Relaxed structures from a DFT study of gaseous CCl3I; name: trichloroiodomethane

They can include metastable forms and fragments. An ion may have rearranged or come apart. Learned potentials proposed many of the starting structures.

The neutral form of CCl3I (1 C, 3 Cl and 1 I atoms, singlet), relaxed in ωB97X-D3(BJ):
5
pbc="F F F"
C -0.037 0.005 -0.066
Cl -0.111 -1.585 -0.815
Cl -1.669 0.594 0.226
Cl 0.808 1.119 -1.132
I 1.009 -0.132 1.787

The cation of CCl3I (1 C, 3 Cl and 1 I atoms, charge +1, doublet), relaxed in ωB97X-D3(BJ):
5
pbc="F F F"
C -0.352 0.052 -0.627
Cl -0.14 -1.552 -0.889
Cl -1.696 0.583 0.15
Cl 0.755 1.13 -1.173
I 1.434 -0.213 2.54

The anion of CCl3I (1 C, 3 Cl and 1 I atoms, charge -1, doublet), relaxed in ωB97X-D3(BJ):
5
pbc="F F F"
C -0.101 0.041 -0.203
Cl -0.459 -1.508 -0.948
Cl -1.577 0.95 0.077
Cl 1.017 0.963 -1.194
I 1.12 -0.446 2.268
